Relaxed point defects in SiIn3Li3Se4Te4 (P-4)

Each is one defect in a periodic cell, named by the atoms that it adds and removes. Nearby atoms may have rearranged, and its site needn't be the most stable one. Unless it was free, the lattice is the bulk crystal's, which may come from another functional.

Li in place of one Se atom (In12Li13Se15Si4Te16, charge +3), loosely relaxed in r2SCAN+rVV10:
60
Lattice="-12.6106 0 0 0 -12.6106 0 -6.3053 -6.3053 11.1143" pbc="T T T"
Si -2.974 -9.494 0.006
Si -3.214 -3.099 0.011
Si -9.485 -3.017 0.05
Se -7.453 -7.67 0.726
Se -4.772 -4.474 0.934
Se -11.053 -4.41 0.943
Se -4.503 -10.887 0.99
Se -1.434 -8.169 1.068
Se -7.976 -1.685 1.094
Se -1.727 -1.733 1.152
Li -9.618 -6.519 1.635
Li -3.059 -6.214 1.786
Li -3.277 -12.697 2.249
Li -9.416 -12.571 2.185
In -6.15 -9.31 2.359
In -6.41 -3.228 2.56
In -12.619 -3.125 2.606
In -13.126 -9.308 3.184
Te -8.003 -10.848 3.766
Te -10.926 -7.857 3.916
Te -4.445 -7.714 3.854
Te -8.088 -5.02 3.862
Te -14.353 -4.803 3.924
Te -4.72 -14.16 3.998
Te -10.918 -14.077 4.047
Te -14.476 -11.368 4.316
In -6.431 -12.49 5.406
In -6.242 -6.336 5.501
In -12.586 -6.221 5.538
Li -9.357 -3.22 5.536
Li -15.709 -15.709 5.625
Li -9.376 -9.387 5.674
Li -15.822 -9.333 5.705
In -12.478 -12.679 5.865
Te -7.764 -14.218 7.112
Te -5.044 -10.744 7.112
Te -4.804 -4.552 7.134
Te -13.985 -7.947 7.228
Te -11.178 -4.48 7.186
Te -11.068 -10.846 7.334
Te -7.623 -7.986 7.328
Te -14.213 -14.297 7.623
In -9.451 -6.252 8.424
In -15.651 -6.154 8.499
In -16.017 -12.326 8.58
In -9.38 -12.601 8.653
Li -6.144 -15.548 8.919
Li -12.568 -9.404 9.192
Li -6.135 -9.712 9.396
Li -12.087 -16.673 9.777
Se -7.932 -17.166 9.86
Se -17.087 -7.81 10.011
Se -10.689 -14.358 10.104
Se -14.48 -10.818 10.07
Se -10.789 -7.83 10.075
Si -14.874 -15.068 10.206
Se -16.976 -14.189 10.265
Se -8.096 -11.005 10.309
Se -14.517 -17.284 10.441
Li -6.758 -6.753 10.487

Li in place of one Se atom (In12Li13Se15Si4Te16, charge -1), relaxed in r2SCAN+rVV10:
60
Lattice="-12.6106 0 0 0 -12.6106 0 -6.3053 -6.3053 11.1143" pbc="T T T"
Si -9.495 -3.095 0.045
Si -3.157 -3.094 0.004
Li -0.079 -12.614 0.069
Si -9.453 -9.207 0.641
Se -7.521 -7.825 0.778
Se -4.612 -10.853 0.959
Se -1.48 -8.304 1.015
Se -4.64 -4.503 1.01
Se -10.972 -4.486 1.063
Se -7.997 -1.728 1.074
Se -1.715 -1.716 1.181
Li -9.36 -12.209 1.712
Li -2.915 -6.298 1.873
In -12.196 -10.295 1.961
Li -9.348 -6.352 1.967
Li -3.23 -12.548 2.318
In -6.134 -9.267 2.453
In -6.357 -3.18 2.532
In -12.55 -3.099 2.63
Te -10.929 -8.054 3.568
Te -7.894 -10.99 3.809
Te -10.874 -13.91 3.907
Te -14.243 -4.834 3.942
Te -4.628 -14.183 4.003
Te -14.331 -11.049 4.008
Te -4.41 -7.691 3.954
Te -8.029 -4.845 3.99
In -12.422 -6.5 5.333
Li -9.487 -9.422 5.43
In -6.283 -12.517 5.499
Li -9.511 -15.697 5.604
In -12.743 -12.616 5.59
Li -15.671 -9.4 5.644
In -6.18 -6.248 5.566
Li -15.713 -15.825 5.679
Te -7.742 -8.027 7.095
Te -11.25 -4.647 7.132
Te -7.761 -14.189 7.178
Te -11.161 -10.871 7.157
Te -4.755 -10.905 7.181
Te -14.034 -7.87 7.209
Te -4.9 -4.502 7.338
Te -14.037 -14.378 7.36
In -9.482 -6.32 8.413
In -9.468 -12.514 8.583
In -15.687 -6.145 8.638
In -15.775 -12.65 8.671
Li -6.297 -9.511 8.961
Li -12.604 -9.396 9.024
Li -6.527 -15.195 9.512
Li -12.868 -15.735 9.698
Se -8.026 -17.282 9.881
Se -10.719 -14.332 10.005
Se -17.184 -7.916 10.03
Se -14.42 -10.847 10.08
Se -10.808 -7.895 10.077
Se -8.047 -10.929 10.177
Se -17.067 -14.093 10.403
Se -14.666 -17.362 10.577
Si -9.356 -15.806 11.086

Li in place of one Se atom (In12Li13Se15Si4Te16, charge +2, atomic moments summing to 0.6 μB), relaxed in r2SCAN+rVV10:
60
Lattice="-12.6106 0 0 0 -12.6106 0 -6.3053 -6.3053 11.1143" pbc="T T T"
Si -9.469 -3.074 0.036
Se -7.522 -7.738 0.833
Se -4.761 -4.491 0.928
Se -11.058 -4.448 0.927
Se -4.526 -10.839 0.98
Se -1.502 -8.055 0.965
Se -7.953 -1.743 1.074
Se -1.737 -1.747 1.151
Li -9.64 -6.521 1.676
Li -3.052 -6.149 1.874
Li -9.315 -12.431 1.955
Li -3.28 -12.657 2.227
In -6.135 -9.286 2.428
In -6.38 -3.237 2.571
In -12.55 -3.087 2.594
In -13.139 -9.198 3.06
Te -7.961 -10.885 3.802
Te -10.853 -13.948 3.878
Te -10.929 -7.82 3.904
Te -4.429 -7.682 3.918
Te -8.07 -4.983 3.907
Te -4.676 -14.178 4.004
Te -14.309 -4.723 3.964
Te -14.461 -11.258 4.169
In -6.396 -12.53 5.435
Li -9.426 -3.127 5.477
Li -9.388 -9.4 5.649
In -6.224 -6.285 5.555
In -12.581 -6.213 5.56
Li -15.621 -15.637 5.732
Li -15.777 -9.351 5.7
In -12.611 -12.783 5.753
Te -7.793 -14.224 7.121
Te -4.929 -10.847 7.126
Te -11.138 -10.88 7.197
Te -13.984 -7.928 7.249
Te -11.162 -4.487 7.21
Te -4.767 -4.524 7.194
Te -7.61 -7.995 7.319
Te -14.054 -14.403 7.772
In -9.441 -6.269 8.441
In -9.466 -12.571 8.582
In -15.944 -12.487 8.621
In -15.644 -6.163 8.578
Li -6.173 -15.511 8.964
Li -12.532 -9.477 9.143
Li -6.118 -9.768 9.326
Li -12.213 -16.638 9.792
Se -7.948 -17.166 9.89
Se -10.754 -14.364 10.024
Se -17.098 -7.876 10.003
Se -14.459 -10.863 10.063
Se -10.811 -7.839 10.072
Se -8.128 -10.993 10.232
Si -14.956 -15.159 10.298
Se -17.045 -14.195 10.382
Li -6.746 -6.769 10.516
Se -14.62 -17.402 10.634
Si -9.325 -15.751 11.078
Si -9.522 -9.408 11.109

Li in place of one Te atom (In12Li13Se16Si4Te15, charge +1), relaxed in r2SCAN+rVV10:
60
Lattice="-12.6106 0 0 0 -12.6106 0 -6.3053 -6.3053 11.1143" pbc="T T T"
Si -9.601 -9.371 0.281
Se -4.743 -4.535 0.858
Se -1.681 -1.785 0.868
Se -4.697 -10.948 0.998
Se -1.714 -8.085 0.953
Se -10.986 -4.498 0.968
Se -8.019 -1.68 0.971
Li -8.747 -5.684 1.298
Se -11.111 -10.549 1.482
Se -8.117 -8.087 1.512
Li -3.215 -6.285 1.936
Li -9.593 -12.536 2.026
Li -3.062 -12.602 2.056
In -12.7 -3.158 2.448
In -6.31 -3.082 2.384
In -6.161 -9.553 2.604
In -12.718 -8.965 2.985
Te -14.375 -4.87 3.832
Te -11.008 -14.1 3.884
Te -4.585 -14.134 3.893
Te -7.976 -4.797 3.881
Te -7.989 -11.164 3.976
Te -14.406 -11.04 3.969
Te -4.508 -7.79 3.957
Li -8.733 -7.884 4.071
In -12.708 -6.819 5.053
In -12.716 -12.616 5.497
In -6.112 -6.133 5.509
Li -15.735 -3.192 5.543
Li -9.599 -3.204 5.504
In -6.324 -12.773 5.57
Li -3.281 -9.54 5.715
Li -8.678 -10.326 6.467
Te -11.336 -4.913 6.77
Te -7.839 -7.829 6.948
Te -7.909 -14.408 7.191
Te -14.143 -14.308 7.205
Te -11.207 -10.951 7.15
Te -14.206 -7.976 7.194
Te -4.973 -11.007 7.258
Te -4.835 -4.452 7.287
In -9.615 -6.256 8.452
In -9.639 -12.74 8.619
In -15.825 -12.649 8.643
In -15.737 -6.173 8.655
Li -12.677 -16.008 8.874
Li -12.655 -9.445 8.964
Li -6.415 -9.312 8.992
Li -6.423 -15.631 9.233
Se -8.164 -10.956 9.915
Se -8.174 -17.32 10.02
Se -10.915 -7.935 9.996
Se -11.003 -14.421 10.075
Se -14.449 -10.893 10.084
Se -17.226 -7.818 10.089
Se -17.197 -14.16 10.295
Se -14.499 -17.187 10.383
Si -9.523 -9.455 10.98
Si -9.514 -15.826 11.109
Si -15.858 -9.348 11.073

Li in place of one Te atom (In12Li13Se16Si4Te15, charge +3), loosely relaxed in r2SCAN+rVV10:
60
Lattice="-12.6106 0 0 0 -12.6106 0 -6.3053 -6.3053 11.1143" pbc="T T T"
Si -9.497 -9.349 0.068
Si -3.157 -3.174 0.091
Se -4.693 -10.745 0.871
Se -1.744 -7.917 0.966
Se -4.699 -4.574 1.037
Se -11.007 -4.55 0.962
Se -7.943 -1.811 0.962
Se -7.934 -8.036 1.127
Se -1.652 -1.801 1.109
Li -8.77 -5.705 1.306
In -13.35 -10.205 1.645
Li -9.563 -12.62 1.706
Se -10.782 -10.349 1.734
Li -3.484 -12.803 1.903
Li -3.253 -6.28 2.211
In -12.502 -3.101 2.545
In -6.166 -9.455 2.564
In -6.405 -3.236 2.553
Li -9.436 -8.66 3.085
Te -14.545 -11.292 3.84
Te -7.953 -11.153 3.84
Te -4.693 -14.186 3.934
Te -10.826 -13.987 3.879
Te -8.151 -4.952 3.922
Te -14.132 -4.904 3.93
Te -4.572 -7.783 4.05
Li -9.438 -15.706 5.48
In -12.649 -12.611 5.462
Li -15.693 -3.169 5.472
In -6.273 -12.61 5.57
Li -15.627 -9.424 5.581
In -6.324 -6.247 5.571
In -12.881 -5.877 6.125
Li -8.883 -10.058 6.167
Te -11.303 -10.774 7.112
Te -4.822 -4.507 7.132
Te -14.045 -14.361 7.164
Te -7.911 -14.18 7.165
Te -4.766 -10.905 7.161
Te -7.656 -7.957 7.325
Te -14.093 -7.947 7.406
Te -10.913 -4.524 7.369
In -15.787 -12.706 8.536
In -9.633 -12.491 8.557
In -15.945 -6.251 8.668
In -9.38 -6.401 8.781
Li -6.325 -15.601 8.88
Li -12.676 -15.87 9.172
Li -6.217 -9.56 9.15
Li -12.554 -9.446 9.302
Se -11.04 -14.131 10.025
Se -14.473 -10.949 10.039
Se -8.15 -10.951 10.07
Se -8.034 -17.073 10.167
Se -17.221 -14.219 10.173
Se -17.274 -7.845 10.245
Se -14.531 -17.304 10.283
Se -10.846 -7.855 10.339
Si -9.589 -15.519 11.038
Si -15.839 -9.418 11.093

Li in place of one Te atom (In12Li13Se16Si4Te15, charge -1), loosely relaxed in r2SCAN+rVV10:
60
Lattice="-12.6106 0 0 0 -12.6106 0 -6.3053 -6.3053 11.1143" pbc="T T T"
Si -9.596 -9.515 0.036
Si -9.456 -3.177 0.016
Si -3.372 -9.407 0.054
Si -3.189 -3.211 0.06
Se -11.176 -10.882 0.838
Se -1.894 -8.02 0.984
Se -7.959 -1.773 1.019
Se -4.858 -10.836 1.074
Se -10.833 -4.655 1.094
Se -4.668 -4.596 1.15
Se -1.669 -1.889 1.131
Li -8.036 -5.736 1.178
Se -8.407 -8.193 1.552
Li -9.632 -12.613 1.984
Li -3.003 -12.411 2.02
Li -3.1 -6.271 2.315
In -12.309 -8.864 2.497
In -12.63 -3.331 2.603
In -6.274 -3.071 2.577
In -6.389 -9.517 2.701
Li -10.323 -6.823 2.717
Te -14.165 -10.841 3.803
Te -10.958 -14.136 3.923
Te -8.008 -4.852 3.934
Te -4.583 -14.043 4.001
Te -8.139 -11.2 4.055
Te -4.664 -7.829 4.061
Te -13.941 -5.183 4.116
In -12.698 -12.508 5.402
Li -9.675 -9.262 5.492
In -11.839 -6.986 5.466
Li -15.692 -3.391 5.452
Li -9.492 -15.76 5.633
Li -15.683 -9.5 5.632
In -6.395 -12.688 5.664
In -6.335 -6.311 5.676
Te -14.167 -14.264 7.028
Te -11.154 -10.946 7.148
Te -4.89 -10.896 7.195
Te -7.917 -7.984 7.229
Te -14.056 -7.943 7.193
Te -11.157 -4.672 7.169
Te -4.848 -4.605 7.293
Te -7.791 -14.406 7.358
In -15.821 -12.649 8.524
In -9.569 -12.677 8.64
In -15.691 -6.302 8.667
In -9.561 -6.256 8.705
Li -12.69 -15.784 8.79
Li -12.602 -9.423 8.95
Li -6.394 -9.445 9.045
Li -6.301 -15.975 9.405
Se -11.093 -14.292 10.042
Se -14.374 -10.95 10.002
Se -17.17 -14.224 10.108
Se -8.138 -11.005 10.11
Se -14.351 -17.157 10.163
Se -17.169 -7.985 10.17
Se -10.899 -8.005 10.204
Se -8.252 -17.332 10.344

Li in place of one Te atom (In12Li13Se16Si4Te15, charge +2, atomic moments summing to 0.6 μB), relaxed in r2SCAN+rVV10:
60
Lattice="-12.6106 0 0 0 -12.6106 0 -6.3053 -6.3053 11.1143" pbc="T T T"
Si -9.565 -9.373 0.311
Se -1.745 -8.098 0.819
Se -1.677 -1.742 0.758
Se -4.738 -4.496 0.881
Se -10.984 -4.422 0.867
Se -4.739 -10.934 1.007
Se -8.003 -1.592 1
Li -8.803 -5.737 1.29
Se -11.102 -10.685 1.36
Se -8.23 -8.143 1.738
Li -3.263 -6.325 1.894
Li -3.09 -12.603 2.026
Li -9.555 -12.57 2.275
In -12.72 -3.127 2.345
In -6.33 -3.039 2.406
In -6.156 -9.564 2.684
In -12.78 -9.149 2.731
Te -14.413 -4.839 3.724
Te -7.992 -4.779 3.841
Te -4.559 -14.12 3.9
Te -11.06 -14.199 3.951
Te -14.455 -11.036 3.973
Te -4.477 -7.777 4.001
Te -7.943 -11.169 4.127
Li -8.929 -8.497 4.322
In -12.711 -6.893 4.612
In -12.725 -12.592 5.479
In -6.153 -6.108 5.481
Li -15.73 -3.193 5.541
Li -9.529 -3.223 5.524
In -6.24 -12.794 5.648
Li -15.787 -9.461 5.776
Te -11.531 -5.122 6.732
Te -11.101 -10.918 6.998
Li -8.284 -10.52 6.981
Te -7.824 -7.836 6.952
Te -7.882 -14.404 7.25
Te -14.198 -14.227 7.194
Te -13.909 -7.642 7.217
Te -4.944 -10.934 7.309
Te -4.888 -4.385 7.26
In -9.663 -6.348 8.415
In -9.73 -12.773 8.58
In -15.738 -5.998 8.648
In -15.822 -12.587 8.721
Li -12.721 -15.893 8.797
Li -12.566 -9.549 8.873
Li -6.398 -9.244 9.137
Li -6.432 -15.602 9.36
Se -8.226 -10.937 9.812
Se -8.293 -17.293 9.899
Se -10.986 -7.936 9.999
Se -17.125 -7.765 9.99
Se -11.108 -14.369 10.093
Se -14.385 -10.846 10.111
Se -14.418 -17.094 10.359
Se -17.164 -14.124 10.378
Si -9.553 -9.436 10.945
Si -9.608 -15.83 11.043
Si -15.794 -9.269 11.059

Li in place of one Si atom (In12Li13Se16Si3Te16, charge -3), relaxed in r2SCAN+rVV10:
60
Lattice="-12.6106 0 0 0 -12.6106 0 -6.3053 -6.3053 11.1143" pbc="T T T"
Li -9.466 -9.469 0.02
Si -3.144 -9.456 0.008
Se -11.285 -11.091 0.816
Se -7.657 -7.844 0.817
Se -4.646 -4.569 0.984
Se -1.656 -1.711 0.972
Se -4.615 -10.786 1.112
Se -1.666 -8.131 1.108
Se -10.962 -4.474 1.056
Se -7.964 -1.837 1.065
Li -9.093 -12.131 1.365
Li -9.83 -6.78 1.372
Li -3.134 -6.306 2.121
Li -3.169 -12.619 2.152
In -12.613 -9.732 2.436
In -6.294 -9.186 2.428
In -6.357 -3.275 2.529
In -12.56 -3.017 2.516
Te -7.983 -11.026 3.763
Te -10.924 -7.897 3.771
Te -4.656 -14.171 3.925
Te -14.263 -4.749 3.901
Te -10.866 -13.994 3.958
Te -8.049 -4.923 3.961
Te -14.371 -11.191 4.064
Te -4.541 -7.724 4.053
In -6.397 -12.575 5.448
In -12.52 -6.334 5.432
Li -9.451 -9.465 5.485
Li -15.76 -15.774 5.631
Li -9.457 -15.759 5.57
Li -15.76 -9.452 5.589
In -12.648 -12.699 5.654
In -6.263 -6.226 5.652
Te -4.904 -10.865 7.071
Te -14.003 -8.04 7.068
Te -7.677 -14.351 7.179
Te -11.065 -10.963 7.191
Te -7.847 -7.957 7.192
Te -11.24 -4.559 7.16
Te -14.187 -14.299 7.341
Te -4.726 -4.631 7.344
In -9.342 -12.654 8.58
In -9.58 -6.259 8.561
In -16.034 -12.623 8.668
In -15.488 -6.304 8.676
Li -12.603 -9.482 8.98
Li -6.31 -9.448 8.988
Li -5.827 -16.132 9.731
Li -13.091 -15.395 9.754
Se -8.135 -17.252 10.015
Se -10.78 -14.259 10.05
Se -14.439 -10.939 9.982
Se -17.089 -7.981 9.988
Se -8.034 -10.955 10.134
Se -10.886 -7.956 10.118
Se -14.154 -17.573 10.309
Se -17.373 -13.962 10.3
Si -15.764 -9.462 11.082
Si -9.458 -9.448 11.106

Li in place of one Si atom (In12Li13Se16Si3Te16, charge -2, atomic moments summing to 0.6 μB), relaxed in r2SCAN+rVV10:
60
Lattice="-12.6106 0 0 0 -12.6106 0 -6.3053 -6.3053 11.1143" pbc="T T T"
Li -9.472 -9.481 0.017
Se -11.287 -11.082 0.741
Se -7.661 -7.861 0.739
Se -4.644 -4.57 0.985
Se -1.661 -1.71 0.976
Se -4.624 -10.788 1.087
Se -1.646 -8.13 1.068
Se -10.974 -4.467 1.061
Se -7.946 -1.843 1.065
Li -9.138 -12.2 1.433
Li -9.786 -6.713 1.453
Li -3.181 -12.619 2.137
Li -3.114 -6.3 2.089
In -12.599 -9.703 2.417
In -6.305 -9.217 2.413
In -6.337 -3.273 2.538
In -12.585 -3.022 2.527
Te -7.997 -11.024 3.766
Te -10.911 -7.907 3.781
Te -4.648 -14.157 3.93
Te -8.047 -4.928 3.947
Te -14.275 -4.766 3.905
Te -10.875 -13.99 3.95
Te -14.349 -11.171 4.036
Te -4.558 -7.72 4.01
In -12.535 -6.341 5.44
In -6.388 -12.575 5.454
Li -9.446 -9.466 5.508
Li -15.758 -15.771 5.616
Li -9.453 -15.757 5.574
Li -3.166 -9.444 5.579
In -6.264 -6.232 5.648
In -12.649 -12.683 5.652
Te -4.901 -10.877 7.099
Te -14.02 -8.035 7.099
Te -7.663 -14.344 7.196
Te -11.072 -10.957 7.194
Te -7.83 -7.964 7.192
Te -11.248 -4.565 7.17
Te -14.196 -14.3 7.334
Te -4.718 -4.621 7.335
In -9.339 -12.639 8.574
In -9.58 -6.279 8.552
In -16.004 -12.62 8.68
In -15.519 -6.299 8.689
Li -12.598 -9.5 9.005
Li -6.314 -9.434 9.01
Li -5.896 -16.081 9.657
Li -13.026 -15.437 9.671
Se -8.145 -17.272 10.017
Se -14.433 -10.952 10.019
Se -17.09 -7.973 10.02
Se -10.773 -14.245 10.052
Se -8.033 -10.951 10.133
Se -10.888 -7.961 10.114
Se -14.157 -17.578 10.373
Se -17.356 -13.954 10.371
Si -9.449 -15.764 11.105
Si -15.762 -9.462 11.104
Si -9.459 -9.448 11.107

Li in place of one In atom (In11Li13Se16Si4Te16, charge -2), relaxed in r2SCAN+rVV10:
60
Lattice="-12.6106 0 0 0 -12.6106 0 -6.3053 -6.3053 11.1143" pbc="T T T"
Si -9.452 -9.513 0.043
Si -3.154 -9.399 0.038
Se -4.678 -10.853 0.986
Se -7.925 -8.056 0.982
Se -10.937 -4.558 1.01
Se -4.655 -4.547 1.02
Se -7.95 -1.754 1.013
Se -1.665 -1.747 0.995
Se -10.926 -10.803 1.068
Se -1.673 -8.11 1.053
Li -9.508 -12.595 2.058
Li -3.105 -12.537 2.148
Li -3.107 -6.339 2.054
Li -9.505 -6.401 2.162
Li -12.615 -9.462 2.375
In -6.305 -9.456 2.479
In -12.614 -3.153 2.485
In -6.307 -3.151 2.517
Te -10.943 -14.106 3.948
Te -4.606 -14.1 3.944
Te -8.009 -11.108 3.947
Te -14.299 -11.01 3.851
Te -10.944 -7.916 3.859
Te -14.294 -4.814 3.939
Te -8.01 -4.819 3.938
Te -4.604 -7.811 3.956
In -12.735 -12.527 5.446
In -12.506 -6.387 5.447
Li -9.486 -9.39 5.55
Li -9.461 -15.753 5.58
In -6.312 -12.593 5.564
Li -15.735 -9.53 5.553
In -6.304 -6.318 5.564
Li -15.762 -3.166 5.581
Te -11.129 -10.945 7.139
Te -14.092 -14.288 7.167
Te -7.778 -14.303 7.217
Te -4.826 -10.917 7.225
Te -14.106 -7.966 7.151
Te -7.793 -7.994 7.224
Te -11.145 -4.622 7.159
Te -4.844 -4.607 7.215
In -15.763 -12.643 8.629
In -9.511 -12.631 8.622
In -15.729 -6.283 8.628
In -9.476 -6.272 8.622
Li -12.612 -9.461 8.948
Li -12.615 -15.762 8.961
Li -6.311 -9.458 9.059
Li -6.308 -15.767 9.152
Se -8.102 -17.268 10.133
Se -14.316 -17.245 10.074
Se -17.127 -14.264 10.14
Se -10.912 -14.283 10.074
Se -14.351 -10.953 10.093
Se -8.091 -10.964 10.103
Se -17.139 -7.955 10.113
Se -10.876 -7.963 10.093
Si -15.747 -9.463 11.113
Si -9.473 -9.452 11.109

Li in place of one In atom (In11Li13Se16Si4Te16, charge -1, atomic moments summing to 0.6 μB), relaxed in r2SCAN+rVV10:
60
Lattice="-12.6106 0 0 0 -12.6106 0 -6.3053 -6.3053 11.1143" pbc="T T T"
Si -9.407 -9.498 0.024
Si -3.19 -9.416 0.021
Se -4.685 -10.86 1.01
Se -7.906 -8.042 0.99
Se -4.672 -4.554 1.013
Se -10.947 -4.548 0.993
Se -7.934 -1.752 1.008
Se -1.659 -1.759 0.981
Se -10.843 -10.79 1.111
Se -1.744 -8.113 1.086
Li -9.471 -12.623 2.066
Li -3.081 -12.528 2.086
Li -9.544 -6.423 2.085
Li -3.149 -6.317 2.066
Li -12.605 -9.451 2.175
In -6.305 -9.451 2.503
In -12.614 -3.153 2.48
In -6.309 -3.156 2.511
Te -10.96 -14.081 3.933
Te -4.581 -14.102 3.948
Te -7.992 -11.133 3.945
Te -14.277 -10.908 3.894
Te -10.956 -8.006 3.93
Te -14.277 -4.841 3.925
Te -8.039 -4.829 3.939
Te -4.624 -7.785 3.964
In -12.697 -12.505 5.466
In -12.545 -6.397 5.481
Li -9.47 -15.728 5.56
In -6.3 -12.604 5.574
Li -9.416 -9.463 5.596
Li -3.188 -9.467 5.599
In -6.323 -6.309 5.582
Li -15.75 -3.194 5.565
Te -14.114 -14.259 7.125
Te -11.123 -4.64 7.126
Te -7.774 -14.317 7.214
Te -11.117 -10.937 7.162
Te -4.85 -10.906 7.241
Te -14.114 -7.975 7.176
Te -7.784 -8.003 7.247
Te -4.842 -4.592 7.214
In -9.506 -12.656 8.624
In -15.773 -12.628 8.634
In -15.735 -6.266 8.637
In -9.475 -6.285 8.631
Li -12.621 -15.752 8.883
Li -12.611 -9.464 8.969
Li -6.307 -15.767 9.142
Li -6.311 -9.461 9.116
Se -8.105 -17.264 10.139
Se -14.285 -17.23 10.05
Se -17.119 -14.271 10.148
Se -10.937 -14.3 10.057
Se -14.352 -10.957 10.099
Se -8.104 -10.987 10.113
Se -10.881 -7.96 10.103
Se -17.133 -7.933 10.13
Si -15.74 -9.455 11.112
Si -9.483 -9.463 11.106

Si in place of one Se atom (In12Li12Se15Si5Te16, charge -2), loosely relaxed in r2SCAN+rVV10:
60
Lattice="-12.6106 0 0 0 -12.6106 0 -6.3053 -6.3053 11.1143" pbc="T T T"
Si -3.215 -9.414 0.047
Si -3.163 -3.149 0.011
Si -9.485 -9.571 0.083
Si -11.035 -11.129 0.644
Se -7.897 -8.049 0.962
Se -10.914 -4.545 0.977
Se -4.649 -4.548 1.041
Se -7.984 -1.704 1.03
Se -1.654 -1.737 0.994
Se -4.683 -10.853 1.054
Se -1.768 -8.044 1.098
Li -9.565 -12.618 2.144
Li -9.476 -6.41 2.078
Li -3.121 -12.56 2.159
In -12.446 -9.678 2.15
Li -3.2 -6.3 2.2
In -6.365 -9.441 2.49
In -12.577 -3.147 2.453
In -6.337 -3.131 2.483
Te -4.648 -14.09 3.94
Te -8.054 -11.125 3.945
Te -14.309 -11.007 3.914
Te -10.975 -7.877 3.86
Te -14.29 -4.772 3.929
Te -8.033 -4.8 3.923
Te -10.93 -14.145 4
Te -4.664 -7.81 3.99
In -12.679 -12.55 5.49
Li -9.477 -9.406 5.543
In -12.569 -6.342 5.482
Li -9.353 -15.713 5.638
Li -3.155 -15.728 5.558
In -6.348 -12.593 5.595
Li -15.736 -9.424 5.573
In -6.343 -6.278 5.584
Te -11.109 -4.599 7.115
Te -14.158 -14.205 7.155
Te -11.072 -10.963 7.152
Te -4.827 -10.854 7.154
Te -14.103 -7.934 7.176
Te -7.854 -7.946 7.226
Te -4.806 -4.594 7.177
Te -7.656 -14.345 7.34
In -9.448 -12.672 8.63
In -15.811 -12.542 8.677
In -9.539 -6.262 8.665
In -15.716 -6.209 8.692
Li -12.625 -15.7 8.845
Li -12.58 -9.45 8.897
Li -6.337 -9.465 8.985
Li -5.966 -16.108 9.453
Se -14.235 -17.197 10.03
Se -17.116 -8.013 10.015
Se -10.928 -14.27 10.078
Se -8.083 -10.956 10.113
Se -14.283 -10.911 10.096
Se -10.904 -7.974 10.134
Se -8.145 -17.259 10.164
Se -17.085 -14.208 10.169
Si -15.716 -9.443 11.082

Si in place of one Se atom (In12Li12Se15Si5Te16, charge -1, atomic moments summing to 0.4 μB), relaxed in r2SCAN+rVV10:
60
Lattice="-12.6106 0 0 0 -12.6106 0 -6.3053 -6.3053 11.1143" pbc="T T T"
Si -3.138 -9.411 0.001
Si -3.126 -3.157 0.005
Si -9.428 -9.481 0.072
Se -7.849 -7.961 0.855
Se -7.887 -1.786 0.922
Se -4.64 -10.831 0.982
Se -1.685 -8.028 1.048
Se -10.92 -4.562 1.024
Se -4.619 -4.579 0.999
Se -1.629 -1.759 1.017
Si -10.68 -11 1.263
Li -3.143 -12.591 2.119
Li -9.451 -6.399 2.111
Li -9.434 -12.954 2.215
Li -3.174 -6.332 2.187
In -12.55 -9.614 2.29
In -6.343 -9.411 2.401
In -12.608 -3.188 2.499
In -6.292 -3.184 2.468
Te -8.098 -11.097 3.791
Te -4.655 -14.085 3.917
Te -14.386 -11.038 3.938
Te -11.001 -7.813 3.91
Te -8.012 -4.817 3.918
Te -4.647 -7.845 3.97
Te -14.327 -4.802 3.97
Te -10.98 -14.189 4.062
In -12.709 -12.539 5.528
In -6.368 -12.5 5.468
Li -9.487 -9.414 5.506
Li -3.185 -15.73 5.563
Li -15.767 -9.438 5.628
In -12.582 -6.301 5.566
In -6.321 -6.298 5.562
Li -9.426 -3.192 5.613
Te -7.783 -14.242 7.142
Te -14.14 -14.268 7.175
Te -11.135 -10.892 7.156
Te -4.859 -10.905 7.178
Te -14.097 -7.965 7.213
Te -7.821 -7.985 7.193
Te -11.105 -4.603 7.219
Te -4.819 -4.619 7.192
In -15.874 -12.658 8.632
In -9.468 -12.584 8.589
In -15.733 -6.265 8.677
In -9.444 -6.279 8.663
Li -12.614 -15.696 8.96
Li -6.309 -15.711 8.979
Li -12.605 -9.452 9.036
Li -6.305 -9.431 9.003
Se -14.294 -17.208 10.04
Se -14.402 -10.973 10.032
Se -8.022 -17.229 10.132
Se -10.846 -14.247 10.066
Se -8.045 -10.949 10.086
Se -17.156 -7.952 10.123
Se -10.839 -7.95 10.142
Se -17.188 -14.292 10.175
Si -15.751 -9.475 11.085
